Relaxed surfaces of Sc3B8Hf2Hg2 (P-3m1)

Miller indices refer to the conventional cell with roughly a = 3.1 Å, c = 21.2 Å. A slab's termination, or an adsorbate's site, needn't be the most stable one. Unless it was free, the lattice is the bulk crystal's, which may come from another functional.

A (0001) slab (8 B, 2 Hf, 2 Hg and 3 Sc atoms), relaxed in r2SCAN:
15
Lattice="3.1594 0 0 -1.5797 2.7361 0 0 0 33.7397" pbc="T T F"
Hg 1.58 0.912 7.457
Sc 0 0 9.943
B 1.58 0.912 11.628
B 0 1.824 11.621
Hf 0 0 13.369
B 1.58 0.912 15.106
B 0 1.824 15.108
Sc 0 0 16.87
B 1.58 0.912 18.631
B 0 1.824 18.634
Hf 0 0 20.371
B 1.58 0.912 22.118
B 0 1.824 22.112
Sc 0 0 23.797
Hg 0 1.824 26.283

A (11-23) slab (56 B, 14 Hf, 14 Hg and 21 Sc atoms), relaxed in r2SCAN:
105
Lattice="5.4722 0 0 2.7361 21.8421 0 0 0 25.8145" pbc="T T F"
Hf 5.463 3.301 7.573
B 1.852 4.854 7.849
Sc 5.464 6.411 7.799
Hg 6.467 11.937 7.815
B 3.591 4.857 7.853
Hg 1.702 8.981 8.164
Sc 2.744 14.603 8.197
B 3.511 19.733 8.183
B 7.435 19.733 8.181
Sc 5.468 21.523 8.277
B 0.867 1.449 8.793
B 4.59 1.448 8.793
B 4.622 15.979 8.82
B 6.337 15.974 8.816
Hf 2.726 2.976 9.048
Hf 2.739 17.648 9.03
Hg 3.709 11.652 9.153
B 0.891 4.726 9.364
B 4.551 4.713 9.359
B 4.587 19.447 9.428
B 6.36 19.449 9.427
Sc 2.719 6.357 9.558
Hg 4.508 8.801 9.587
Sc 5.476 13.976 9.865
Sc 2.732 21.211 9.885
B 1.81 1.01 10.241
B 3.649 1.011 10.242
B 3.653 15.622 10.26
B 7.307 15.609 10.26
Hf 5.463 2.745 10.644
Hf 5.478 17.368 10.596
B 1.814 4.438 10.924
B 3.635 4.453 10.925
Hg 6.353 11.214 10.986
B 3.64 19.063 10.98
B 7.309 19.063 10.98
Sc 5.453 6.136 11.181
Sc 2.744 13.613 11.421
Sc 5.471 20.801 11.366
Hg 1.842 8.489 11.543
B 0.915 0.706 11.791
B 4.547 0.705 11.791
B 4.565 15.269 11.801
B 6.395 15.278 11.803
Hf 2.728 2.425 12.145
Hf 2.743 17.007 12.138
B 0.9 4.168 12.479
B 4.554 4.158 12.478
B 4.565 18.731 12.5
B 6.387 18.731 12.499
Hg 3.616 10.899 12.57
Sc 2.724 5.806 12.795
Sc 2.736 20.471 12.907
Sc 5.484 13.294 13.02
Hg 4.592 8.201 13.244
B 1.821 0.369 13.315
B 3.644 0.369 13.315
B 3.654 14.942 13.337
B 7.309 14.932 13.336
Hf 5.465 2.093 13.676
Hf 5.48 16.675 13.67
B 1.813 3.822 14.012
B 3.643 3.831 14.014
B 3.661 18.395 14.023
B 7.294 18.394 14.024
Hg 6.367 10.611 14.272
Sc 5.465 5.487 14.394
Sc 5.473 20.141 14.449
Sc 2.755 12.964 14.634
B 0.899 0.037 14.834
B 4.568 0.037 14.835
Hg 1.856 7.886 14.828
B 4.574 14.647 14.89
B 6.394 14.662 14.89
Hf 2.731 1.732 15.219
Hf 2.745 16.355 15.171
B 0.901 3.491 15.555
B 4.555 3.478 15.555
B 4.559 18.089 15.573
B 6.398 18.09 15.574
Sc 2.732 5.124 15.949
Sc 2.74 19.731 15.93
Hg 3.7 10.299 16.227
Sc 5.49 12.743 16.256
B 4.585 21.493 16.387
B 6.357 21.495 16.387
B 1.845 14.374 16.451
B 3.657 14.387 16.456
Hg 4.499 7.448 16.662
Hf 5.47 1.452 16.785
Hf 5.482 16.124 16.767
B 1.871 3.126 16.999
B 3.586 3.121 16.995
B 3.618 17.652 17.021
B 7.341 17.651 17.021
Sc 5.477 19.42 17.538
Sc 5.464 4.497 17.618
B 3.51 21.209 17.633
B 7.433 21.209 17.631
Hg 6.506 10.119 17.651
Hg 1.741 7.163 18
Sc 2.744 12.689 18.015
B 4.617 14.243 17.961
B 6.356 14.246 17.966
Hf 2.746 15.799 18.242

A (11-20) slab (56 B, 14 Hf, 14 Hg and 21 Sc atoms), relaxed in r2SCAN:
105
Lattice="5.4722 0 0 0 21.3217 0 0 0 24.4782" pbc="T T F"
Sc 0.014 6.626 7.21
Hg 1.914 9.326 7.247
Hg 3.558 11.996 7.247
Sc 5.458 14.696 7.21
Sc 0 0 7.411
Hf 0.007 3.49 7.493
Hf 5.465 17.832 7.493
B 1.876 5.189 7.583
B 3.613 5.186 7.587
B 1.859 16.136 7.587
B 3.596 16.132 7.583
B 1.908 1.777 7.666
B 3.572 1.774 7.664
B 1.901 19.548 7.664
B 3.564 19.545 7.666
Hg 4.719 9.268 8.678
Hg 0.753 12.054 8.678
Sc 2.754 6.941 9.003
Sc 2.718 14.381 9.003
Sc 2.736 0 9.117
B 0.897 1.775 9.093
B 4.583 1.772 9.091
Hf 2.743 3.518 9.104
B 0.91 5.246 9.077
B 4.578 5.234 9.075
B 0.894 16.088 9.075
B 4.562 16.075 9.077
Hf 2.729 17.804 9.104
B 0.89 19.549 9.091
B 4.575 19.547 9.093
Sc 0.003 6.973 10.62
Hg 1.861 9.437 10.561
Hg 3.612 11.884 10.561
Sc 5.47 14.348 10.62
Sc 0 0 10.677
B 1.825 1.78 10.682
B 3.653 1.781 10.682
Hf 0.003 3.53 10.682
B 1.827 5.297 10.664
B 3.657 5.306 10.665
B 1.815 16.016 10.665
B 3.646 16.025 10.664
Hf 5.469 17.791 10.682
B 1.819 19.541 10.682
B 3.648 19.542 10.682
Sc 2.736 0 12.239
B 0.912 1.781 12.239
B 4.566 1.78 12.239
Hf 2.74 3.549 12.239
B 0.916 5.305 12.239
B 4.566 5.291 12.239
Sc 2.742 7.005 12.239
Hg 4.597 9.389 12.239
Hg 0.875 11.933 12.239
Sc 2.73 14.316 12.239
B 0.906 16.031 12.239
B 4.556 16.017 12.239
Hf 2.733 17.773 12.239
B 0.907 19.542 12.239
B 4.56 19.54 12.239
Sc 0 0 13.802
B 1.825 1.78 13.796
B 3.653 1.781 13.796
Hf 0.003 3.53 13.796
B 1.827 5.297 13.814
B 3.657 5.306 13.813
B 1.815 16.016 13.813
B 3.646 16.025 13.814
Hf 5.469 17.791 13.796
B 1.819 19.541 13.796
B 3.648 19.542 13.796
Sc 0.003 6.973 13.859
Hg 1.861 9.437 13.918
Hg 3.612 11.884 13.918
Sc 5.47 14.348 13.859
Sc 2.736 0 15.361
B 0.897 1.775 15.385
B 4.583 1.772 15.387
Hf 2.743 3.518 15.374
B 0.91 5.246 15.402
B 4.578 5.234 15.404
B 0.894 16.088 15.404
B 4.562 16.075 15.402
Hf 2.729 17.804 15.374
B 0.89 19.549 15.387
B 4.575 19.547 15.385
Sc 2.754 6.941 15.475
Sc 2.718 14.381 15.475
Hg 4.719 9.268 15.8
Hg 0.753 12.054 15.8
B 1.908 1.777 16.812
B 3.572 1.774 16.814
B 1.901 19.548 16.814
B 3.564 19.545 16.812
B 1.876 5.189 16.895
B 3.613 5.186 16.892
B 1.859 16.136 16.892
B 3.596 16.132 16.895
Hf 0.007 3.49 16.985
Hf 5.465 17.832 16.985
Sc 0 0 17.067
Hg 1.914 9.326 17.231
Hg 3.558 11.996 17.231
Sc 0.014 6.626 17.268
Sc 5.458 14.696 17.268

A (11-24) slab (56 B, 14 Hf, 14 Hg and 21 Sc atoms), relaxed in r2SCAN with the first 37 atoms held:
105
Lattice="5.4722 0 0 0 22.2383 0 0 0 25.1235" pbc="T T F"
Hg 4.56 8.535 10.68
B 1.824 4.131 11.023
B 3.648 4.142 11.026
Sc 2.736 20.892 11.047
B 1.824 15.403 11.068
B 3.648 15.414 11.071
Hg 0.912 11.01 11.414
B 0.912 0.344 11.548
B 4.56 0.344 11.548
Sc 0 5.75 11.503
Hf 0 17.08 11.565
Hf 2.736 2.016 12.044
Sc 2.736 13.347 12.106
B 1.824 18.753 12.061
B 3.648 18.752 12.061
Hg 1.824 8.086 12.195
B 0.912 3.694 12.541
B 4.56 3.682 12.538
B 0.912 14.965 12.586
B 4.56 14.954 12.583
Sc 0 20.443 12.562
Hg 3.648 10.562 12.929
Sc 2.736 5.301 13.017
Hf 2.736 16.631 13.08
B 1.824 22.134 13.063
B 3.648 22.133 13.063
Hf 0 1.567 13.558
Sc 0 12.898 13.621
B 0.912 18.303 13.575
B 4.56 18.304 13.575
Hg 4.56 7.637 13.71
B 1.824 3.234 14.052
B 3.648 3.245 14.055
B 1.824 14.505 14.097
B 3.648 14.516 14.101
Sc 2.736 19.994 14.076
Hg 0.912 10.113 14.443
Sc 0.035 15.063 7.44
Hf 0.001 3.32 7.592
Hg 4.705 9.495 7.613
B 0.776 20.077 7.787
B 4.696 20.077 7.786
B 1.863 4.842 8.017
B 3.601 4.847 8.026
Sc 2.736 21.842 7.995
Sc 0.006 6.42 8.097
B 1.883 16.331 8.15
B 3.603 16.306 8.14
Hg 0.745 12.12 8.181
Hf 0.005 17.961 8.498
B 0.873 1.346 8.633
B 4.598 1.346 8.632
Hg 1.877 8.893 8.814
Hf 2.735 2.848 9.02
B 1.85 19.698 9.015
B 3.623 19.698 9.017
Sc 2.723 14.26 9.05
B 0.901 4.574 9.508
B 4.565 4.564 9.503
B 0.913 15.867 9.573
B 4.564 15.859 9.567
Sc -0.001 21.416 9.579
Hg 3.514 11.47 9.712
Sc 2.73 6.181 9.863
B 1.817 0.781 10.04
B 3.654 0.78 10.04
Hf 2.739 17.56 10.039
Hf 0 2.474 10.589
Sc 5.463 13.781 10.557
B 0.902 19.204 10.552
B 4.572 19.204 10.551
Hf 0 16.173 14.534
Sc 0.009 4.867 14.567
B 0.901 21.682 14.572
B 4.57 21.682 14.572
Hf 2.733 1.087 15.085
B 1.818 17.867 15.083
B 3.655 17.867 15.084
Sc 2.742 12.467 15.261
Hg 1.958 7.178 15.411
Sc 0.001 19.47 15.545
B 0.908 2.789 15.556
B 4.559 2.78 15.551
B 0.907 14.083 15.62
B 4.572 14.074 15.615
Sc 2.749 4.388 16.073
Hf 2.737 15.799 16.104
B 1.849 21.188 16.107
B 3.622 21.188 16.108
Hg 3.595 9.755 16.309
B 0.874 17.302 16.491
B 4.6 17.302 16.49
Hf 5.467 0.687 16.625
Hg 4.728 6.528 16.943
B 1.869 2.341 16.983
B 3.589 2.316 16.974
Sc 5.467 12.228 17.027
B 1.871 13.801 17.098
B 3.609 13.806 17.107
Sc 2.736 19.044 17.129
B 0.776 20.809 17.338
B 4.696 20.809 17.337
Hg 0.767 9.152 17.511
Hf 5.471 15.327 17.531
Sc 5.437 3.584 17.684

A (11-23) slab (56 B, 14 Hf, 14 Hg and 21 Sc atoms), relaxed in r2SCAN with the first 38 atoms held:
105
Lattice="5.4722 0 0 2.7361 21.8421 0 0 0 25.5244" pbc="T T F"
Hg 6.384 11.324 10.874
B 1.824 4.435 10.961
B 3.648 4.446 10.964
B 3.648 19.092 10.983
B 7.296 19.093 10.983
Sc 5.472 6.082 11.327
Sc 2.736 13.703 11.403
Sc 5.472 20.814 11.365
B 0.912 0.693 11.748
B 4.56 0.693 11.748
B 4.56 15.34 11.767
B 6.384 15.351 11.769
Hg 1.824 8.461 11.856
Hf 2.736 2.396 12.126
Hf 2.736 17.047 12.146
Hg 3.648 10.982 12.416
B 0.912 4.103 12.506
B 4.56 4.092 12.503
B 6.384 18.75 12.525
B 4.56 18.75 12.525
Sc 2.736 5.74 12.869
Sc 5.472 13.36 12.945
Sc 2.736 20.471 12.907
B 3.648 0.35 13.29
B 1.824 0.351 13.29
B 3.648 15.008 13.311
B 7.296 14.997 13.309
Hg 4.56 8.118 13.398
Hf 5.472 2.053 13.668
Hf 5.472 16.704 13.688
B 1.824 3.749 14.045
B 3.648 3.761 14.048
Hg 6.384 10.639 13.958
B 3.648 18.407 14.067
B 7.296 18.408 14.067
Sc 5.472 5.397 14.412
Sc 5.472 20.128 14.449
Sc 2.736 13.018 14.487
Hf 5.472 3.375 7.596
Hf 5.47 18.192 7.627
Hg 6.494 12.095 7.764
B 1.863 4.931 7.916
B 3.602 4.932 7.921
Sc 5.48 6.492 7.911
B 3.592 19.682 7.985
B 7.351 19.687 7.989
Sc 2.736 14.675 8.186
Sc 5.472 21.503 8.182
Hg 1.72 9.086 8.413
B 0.871 1.474 8.761
B 4.602 1.473 8.762
B 4.6 16.181 8.766
B 6.347 16.18 8.762
Hf 2.735 3.004 9.047
Hg 3.732 11.744 9.066
Hf 2.735 17.737 9.089
B 4.564 4.748 9.417
B 0.901 4.759 9.421
B 4.569 19.453 9.464
B 6.376 19.454 9.463
Sc 2.727 6.397 9.666
Hg 4.508 8.844 9.763
Sc 5.478 14.109 9.792
Sc 2.737 21.174 9.788
B 1.815 1.014 10.201
B 3.657 1.015 10.203
B 3.657 15.704 10.219
B 7.293 15.688 10.216
Hf 5.472 2.738 10.64
Hf 5.473 17.423 10.649
B 0.904 0.011 14.826
B 4.569 0.012 14.826
Hg 1.815 7.831 14.934
B 4.568 14.659 14.852
B 6.377 14.672 14.856
Hf 2.735 1.694 15.221
Hf 2.736 16.351 15.216
B 0.908 3.427 15.577
B 4.561 3.415 15.576
B 4.572 18.07 15.592
B 6.374 18.074 15.593
Sc 2.738 19.74 15.946
Sc 2.739 5.07 15.981
Hg 3.616 10.228 16.044
Sc 5.475 12.54 16.013
B 1.84 14.292 16.367
B 3.628 14.308 16.374
B 4.587 21.479 16.394
B 6.358 21.479 16.393
Hg 4.518 7.376 16.71
Hf 5.472 1.418 16.79
Hf 5.474 16.086 16.841
B 1.876 3.072 17.02
B 3.59 3.064 17.014
B 3.58 17.709 17
B 7.364 17.714 16.999
Hg 6.451 10.014 17.496
Sc 5.465 4.437 17.648
Sc 5.476 19.392 17.583
B 3.513 21.197 17.643
B 7.433 21.198 17.639
B 4.687 13.981 17.669
B 6.249 13.977 17.676
Sc 2.726 12.654 17.838
Hg 1.765 7.043 18.087

A (11-21) slab (56 B, 14 Hf, 14 Hg and 21 Sc atoms), relaxed in r2SCAN with the first 41 atoms held:
105
Lattice="5.4722 0 0 2.7361 21.3802 0 0 0 25.8369" pbc="T T F"
B 4.56 15.671 10.955
B 6.384 15.683 10.956
Hf 2.736 17.415 11.084
B 4.56 19.155 11.213
B 6.384 19.155 11.213
Sc 2.736 20.913 11.343
B 1.824 1.292 11.473
B 3.648 1.291 11.473
Hf 5.472 3.031 11.602
B 1.824 4.764 11.731
B 3.648 4.775 11.731
Sc 5.472 6.447 11.855
Hg 1.824 8.877 12.035
Hg 3.648 11.452 12.226
Sc 5.472 13.882 12.406
B 3.648 15.566 12.531
B 7.296 15.554 12.53
Hf 5.472 17.299 12.659
B 3.648 19.038 12.788
B 7.296 19.039 12.788
Sc 5.472 20.797 12.918
B 0.912 1.174 13.049
B 4.56 1.175 13.049
Hf 2.736 2.914 13.178
B 4.56 4.647 13.306
B 0.912 4.659 13.307
Sc 2.736 6.331 13.431
Hg 4.56 8.761 13.611
Hg 6.384 11.336 13.802
Sc 2.736 13.766 13.982
B 4.56 15.438 14.105
B 6.384 15.449 14.106
Hf 2.736 17.182 14.235
B 4.56 18.922 14.364
B 6.384 18.921 14.364
Sc 2.736 20.68 14.494
B 1.824 1.058 14.624
B 3.648 1.058 14.624
Hf 5.472 2.797 14.753
B 1.824 4.53 14.881
B 3.648 4.542 14.882
Hg 6.449 11.865 7.427
Sc 2.741 14.543 7.449
B 4.603 15.971 7.892
B 6.343 15.964 7.888
Hf 2.733 17.668 7.908
Sc 2.736 21.155 8.075
B 4.639 19.371 8.201
B 6.306 19.37 8.203
Hf 5.473 3.241 8.423
Sc 5.476 6.405 8.399
B 1.903 1.522 8.464
B 3.571 1.52 8.463
Hg 1.794 8.994 8.516
B 1.866 4.928 8.657
B 3.605 4.926 8.662
Hg 3.687 11.73 8.831
Sc 5.468 14.137 9.203
B 3.638 15.828 9.375
B 7.306 15.817 9.376
Hf 5.472 17.535 9.515
B 3.629 19.271 9.628
B 7.314 19.27 9.629
Sc 5.472 21.028 9.782
B 0.895 1.411 9.891
B 4.579 1.41 9.89
Hg 4.568 8.956 9.943
Hf 2.737 3.14 10.035
B 0.901 4.864 10.148
B 4.571 4.855 10.145
Sc 2.735 6.562 10.211
Hg 6.369 11.526 10.648
Sc 2.734 13.993 10.804
Sc 5.474 6.22 15.033
Hg 1.839 8.687 15.189
Sc 5.473 13.651 15.625
B 7.307 15.349 15.689
B 3.638 15.358 15.692
Hf 5.471 17.073 15.802
Hg 3.64 11.257 15.894
B 3.63 18.803 15.947
B 7.313 18.802 15.946
Sc 5.472 20.565 16.055
B 0.894 0.943 16.208
B 4.579 0.942 16.209
Hf 2.736 2.678 16.322
B 0.903 4.396 16.461
B 4.57 4.385 16.462
Sc 2.74 6.076 16.634
Hg 4.521 8.483 17.006
B 4.604 15.287 17.175
B 6.342 15.285 17.18
Hg 6.414 11.219 17.321
Sc 2.732 13.808 17.438
Hf 2.735 16.972 17.414
B 4.637 18.693 17.374
B 6.306 18.691 17.373
B 1.902 0.843 17.634
B 3.569 0.842 17.635
Sc 2.737 20.438 17.762
Hf 5.475 2.545 17.929
B 1.865 4.249 17.948
B 3.605 4.242 17.945
Sc 5.467 5.67 18.388
Hg 1.76 8.348 18.41

A (11-22) slab (56 B, 14 Hf, 14 Hg and 21 Sc atoms), relaxed in r2SCAN with the first 40 atoms held:
105
Lattice="5.4722 0 0 0 21.5545 0 0 0 25.6828" pbc="T T F"
Sc 0 20.628 10.884
B 1.824 0.818 11.142
B 3.648 0.818 11.142
Hg 0.912 11.128 11.073
Hf 0 2.543 11.398
Sc 2.736 13.539 11.43
B 1.824 4.262 11.653
B 3.648 4.274 11.654
B 0.912 15.208 11.678
B 4.56 15.197 11.676
Sc 0 5.932 11.9
Hf 2.736 16.927 11.932
B 0.912 18.652 12.188
B 4.56 18.653 12.188
Hg 1.824 8.342 12.257
Sc 2.736 20.397 12.446
Hg 3.648 10.897 12.636
B 0.912 0.586 12.705
B 4.56 0.587 12.705
Hf 2.736 2.312 12.96
Sc 0 13.307 12.993
B 0.912 4.042 13.217
B 4.56 4.031 13.215
B 1.824 14.965 13.239
B 3.648 14.977 13.24
Sc 2.736 5.701 13.463
Hf 0 16.696 13.495
Hg 4.56 8.111 13.82
B 1.824 18.422 13.751
B 3.648 18.421 13.751
Sc 0 20.165 14.009
Hg 0.912 10.665 14.198
B 1.824 0.355 14.268
B 3.648 0.354 14.267
Hf 0 2.08 14.523
Sc 2.736 13.075 14.555
B 1.824 3.799 14.778
B 3.648 3.811 14.78
B 0.912 14.745 14.803
B 4.56 14.734 14.801
Hg 4.811 9.163 7.436
Hg 0.905 11.765 7.712
Sc 5.47 21.15 7.7
B 1.959 19.336 7.776
B 3.512 19.335 7.777
Sc 2.738 14.297 8.111
B 1.893 1.287 8.155
B 3.576 1.285 8.156
Hf 0.003 2.993 8.242
Sc 0.003 6.168 8.426
B 1.868 4.662 8.6
B 3.606 4.658 8.607
B 0.857 15.681 8.663
B 4.615 15.69 8.668
Hg 2.034 8.675 8.757
Hf 2.736 17.346 8.777
B 0.885 19.145 9.037
B 4.586 19.144 9.037
Hg 3.547 11.495 9.234
Sc 2.734 20.904 9.368
B 0.896 1.057 9.581
B 4.576 1.057 9.58
Hf 2.737 2.775 9.843
Sc 5.464 13.759 9.834
B 0.901 4.484 10.08
B 4.574 4.477 10.076
B 1.826 15.427 10.126
B 3.644 15.437 10.126
Sc 2.739 6.16 10.279
Hf 0 17.18 10.36
Hg 4.682 8.544 10.535
B 1.831 18.885 10.633
B 3.64 18.885 10.633
Hf 2.736 16.457 14.999
Sc 0.007 5.468 15.061
B 0.919 18.204 15.313
B 4.552 18.202 15.313
Hg 1.985 7.884 15.611
Sc 2.735 19.894 15.571
B 0.895 0.107 15.833
B 4.575 0.107 15.835
Hf 2.734 1.827 16.088
Hg 3.593 10.468 16.197
Sc 0.001 12.888 16.236
B 0.903 3.536 16.342
B 4.568 3.523 16.34
B 1.833 14.531 16.36
B 3.64 14.545 16.364
Sc 2.755 5.192 16.633
Hf 5.471 16.305 16.61
B 1.865 17.849 16.78
B 3.605 17.849 16.781
Hg 4.794 7.495 17.195
Sc 5.472 19.687 17.231
B 3.568 21.449 17.258
B 1.899 21.452 17.261
Hg 0.859 10.228 17.493
Hf 0.002 1.564 17.663
B 1.859 3.295 17.822
B 3.602 3.267 17.817
B 0.87 14.463 17.874
B 4.6 14.459 17.868
Sc 2.716 12.905 17.972
Hf 2.734 16.039 18.083
Sc 5.436 4.608 18.354

A (11-22) slab (56 B, 14 Hf, 14 Hg and 21 Sc atoms), relaxed in r2SCAN with the first 41 atoms held:
105
Lattice="5.4722 0 0 0 21.5545 0 0 0 25.7492" pbc="T T F"
Hg 0.912 11.591 10.815
B 1.824 1.281 10.884
B 3.648 1.281 10.884
Hf 0 3.006 11.139
Sc 2.736 14.002 11.172
B 1.824 4.725 11.394
B 3.648 4.737 11.396
B 0.912 15.671 11.419
B 4.56 15.66 11.417
Sc 0 6.395 11.642
Hf 2.736 17.39 11.674
B 0.912 19.115 11.929
B 4.56 19.116 11.93
Hg 1.824 8.806 11.999
Sc 2.736 20.86 12.188
B 0.912 1.049 12.446
B 4.56 1.05 12.446
Hg 3.648 11.36 12.377
Hf 2.736 2.775 12.702
Sc 0 13.77 12.734
B 0.912 4.505 12.958
B 4.56 4.494 12.957
B 1.824 15.428 12.98
B 3.648 15.44 12.982
Sc 2.736 6.164 13.204
Hf 0 17.159 13.236
B 1.824 18.885 13.492
B 3.648 18.884 13.492
Hg 4.56 8.574 13.561
Sc 0 20.628 13.751
Hg 0.912 11.128 13.94
B 1.824 0.818 14.009
B 3.648 0.818 14.009
Hf 0 2.543 14.265
Sc 2.736 13.539 14.297
B 1.824 4.262 14.519
B 3.648 4.274 14.521
B 0.912 15.208 14.544
B 4.56 15.197 14.543
Sc 0 5.932 14.767
Hf 2.736 16.927 14.799
Sc 0 21.55 7.538
Hg 1.003 12.137 7.631
Sc 2.741 14.837 7.832
B 1.9 1.654 7.894
B 3.569 1.651 7.897
Hf 0.003 3.426 7.991
Sc 0.005 6.586 8.187
B 1.866 5.089 8.333
B 3.606 5.088 8.338
B 0.871 16.215 8.377
B 4.601 16.226 8.384
Hg 1.781 9.176 8.503
Hf 2.733 17.915 8.534
B 0.86 19.648 8.908
B 4.611 19.649 8.909
Hg 3.704 11.895 9.018
Sc 2.735 21.248 9.067
B 0.895 1.496 9.329
B 4.577 1.496 9.327
Sc 5.466 14.287 9.538
Hf 2.737 3.202 9.56
B 0.901 4.935 9.82
B 4.571 4.926 9.817
Hg 4.56 9.036 9.903
B 1.833 15.929 9.851
B 3.638 15.941 9.851
Sc 2.735 6.615 9.996
Hf 0 17.677 10.095
B 1.825 19.346 10.381
B 3.646 19.346 10.379
Sc 0 21.105 10.675
B 4.565 18.648 15.05
Hg 1.834 8.382 15.123
B 0.907 18.651 15.05
Sc 2.736 20.379 15.312
B 0.897 0.599 15.57
B 4.576 0.599 15.573
Hf 2.737 2.325 15.818
Sc 0.001 13.279 15.93
Hg 3.639 10.878 16.003
B 0.902 4.029 16.079
B 4.573 4.017 16.08
B 1.837 14.966 16.11
B 3.637 14.976 16.113
Hf 0 16.641 16.334
Sc 2.742 5.685 16.373
B 1.842 18.37 16.628
B 3.63 18.371 16.629
Hg 4.539 8.046 16.921
B 1.912 0.4 16.976
B 3.556 0.398 16.975
Sc 0 20.244 16.985
Hf 0.005 2.095 17.409
Hg 0.937 10.739 17.441
B 3.607 3.762 17.549
B 1.866 3.772 17.553
B 0.873 14.788 17.599
B 4.6 14.79 17.594
Sc 2.733 13.295 17.733
Hf 2.736 16.447 17.897
B 0.778 18.195 17.919
B 4.696 18.196 17.918
Sc 5.467 5.158 18.092
Hg 1.781 7.814 18.32

A (11-22) slab (56 B, 14 Hf, 14 Hg and 21 Sc atoms), relaxed in r2SCAN with the first 41 atoms held:
105
Lattice="5.4722 0 0 0 21.5545 0 0 0 27.1226" pbc="T T F"
Sc 0 5.932 11.452
Hf 2.736 16.927 11.485
B 0.912 18.652 11.74
B 4.56 18.653 11.74
Hg 1.824 8.342 11.809
Sc 2.736 20.397 11.999
Hg 3.648 10.897 12.188
B 0.912 0.586 12.257
B 4.56 0.587 12.257
Hf 2.736 2.312 12.513
Sc 0 13.307 12.545
B 0.912 4.042 12.769
B 4.56 4.031 12.767
B 1.824 14.965 12.791
B 3.648 14.977 12.792
Sc 2.736 5.701 13.015
Hf 0 16.696 13.047
B 1.824 18.422 13.303
B 3.648 18.421 13.303
Hg 4.56 8.111 13.372
Sc 0 20.165 13.561
B 1.824 0.355 13.82
B 3.648 0.354 13.82
Hg 0.912 10.665 13.751
Hf 0 2.08 14.075
Sc 2.736 13.075 14.108
B 1.824 3.799 14.33
B 3.648 3.811 14.332
B 0.912 14.745 14.355
B 4.56 14.734 14.353
Sc 0 5.469 14.578
Hf 2.736 16.464 14.61
Hg 1.824 7.879 14.935
B 0.912 18.189 14.865
B 4.56 18.19 14.866
Sc 2.736 19.934 15.124
Hg 3.648 10.434 15.313
B 0.912 0.123 15.382
B 4.56 0.124 15.382
Hf 2.736 1.849 15.638
Sc 0 12.844 15.67
Hg 0.914 11.921 7.221
Sc 2.747 14.364 7.634
B 0.875 15.716 8.192
B 4.607 15.724 8.196
Hf 2.737 17.418 8.341
B 0.834 19.086 8.754
B 4.639 19.089 8.755
Sc 2.738 20.882 8.759
Hg 3.612 11.464 8.879
B 0.833 1.044 9.273
B 4.639 1.047 9.272
Hf 2.738 2.774 9.365
Sc 5.468 13.801 9.38
Sc 2.745 5.947 9.616
B 0.863 4.449 9.735
B 4.604 4.443 9.729
B 1.836 15.466 9.664
B 3.639 15.474 9.666
Hg 4.406 8.558 9.933
Hf 5.471 17.162 9.93
B 1.842 18.887 10.17
B 3.63 18.889 10.17
Sc 0 20.632 10.448
Hg 0.937 11.046 10.528
B 1.843 0.825 10.685
B 3.63 0.827 10.686
Hf 0.001 2.545 10.958
Sc 2.734 13.532 10.956
B 1.833 4.244 11.201
B 3.637 4.254 11.205
B 0.916 15.195 11.231
B 4.554 15.19 11.233
B 0.918 3.586 15.889
B 4.556 3.581 15.891
B 1.835 14.522 15.918
B 3.639 14.531 15.921
Sc 2.738 5.244 16.167
Hf 5.471 16.231 16.164
B 1.842 17.949 16.436
B 3.629 17.951 16.438
Hg 4.535 7.73 16.594
Sc 0 19.699 16.674
B 1.842 21.442 16.953
B 3.63 21.444 16.953
Hf 0.001 1.614 17.192
Hg 1.066 10.218 17.189
B 0.869 14.333 17.393
B 4.609 14.327 17.387
B 1.833 3.302 17.457
B 3.636 3.31 17.458
Sc 2.727 12.829 17.506
Sc 0.004 4.975 17.743
Hf 2.734 16.002 17.758
B 4.639 17.732 17.849
B 0.833 17.729 17.85
Hg 1.86 7.312 18.244
Sc 2.734 19.449 18.364
B 0.833 21.241 18.368
B 4.638 21.245 18.369
Hf 2.735 1.358 18.782
B 0.866 3.052 18.926
B 4.597 3.06 18.931
Sc 2.725 4.412 19.489
Hg 4.558 6.855 19.901
